Relaxed crystal structures

Sr3Sc4O9 (R3), relaxed in PBEsol:
{"group": "R3", "cell": {"a": 5.637, "c": 23.504}, "sites": [["Sr", "3a", 0, 0, 0], ["Sr", "3a", 0, 0, 0.169], ["Sr", "3a", 0, 0, 0.5751], ["Sc", "3a", 0, 0, 0.3034], ["Sc", "3a", 0, 0, 0.4277], ["Sc", "3a", 0, 0, 0.742], ["Sc", "3a", 0, 0, 0.8673], ["O", "9b", 0.0135, 0.5773, 0.0303], ["O", "9b", 0.1049, 0.3352, 0.9185], ["O", "9b", 0.1142, 0.7735, 0.477]]}

Sr3Ga2O6 (R-3m), relaxed in r2SCAN:
{"group": "R-3m", "cell": {"a": 11.492, "c": 14.035}, "sites": [["Sr", "3a", 0, 0, 0], ["Sr", "6c", 0, 0, 0.2434], ["Sr", "9e", 0.5, 0, 0], ["Sr", "9d", 0.5, 0, 0.5], ["Ga", "18h", 0.1553, 0.8447, 0.5658], ["O", "18g", 0.2686, 0, 0.5], ["O", "18h", 0.1104, 0.8896, 0.6786], ["O", "18h", 0.2449, 0.7551, 0.543]]}

Sr3Ga2O6 (R-3c), relaxed in r2SCAN:
{"group": "R-3c", "cell": {"a": 11.453, "c": 28.136}, "sites": [["Sr", "6a", 0, 0, 0.25], ["Sr", "12c", 0, 0, 0.1271], ["Sr", "18d", 0.5, 0, 0], ["Sr", "18e", 0.4851, 0, 0.25], ["Ga", "36f", 0.0246, 0.5196, 0.6346], ["O", "36f", 0.0301, 0.2781, 0.0133], ["O", "36f", 0.0834, 0.2263, 0.9118], ["O", "36f", 0.064, 0.1777, 0.6879]]}
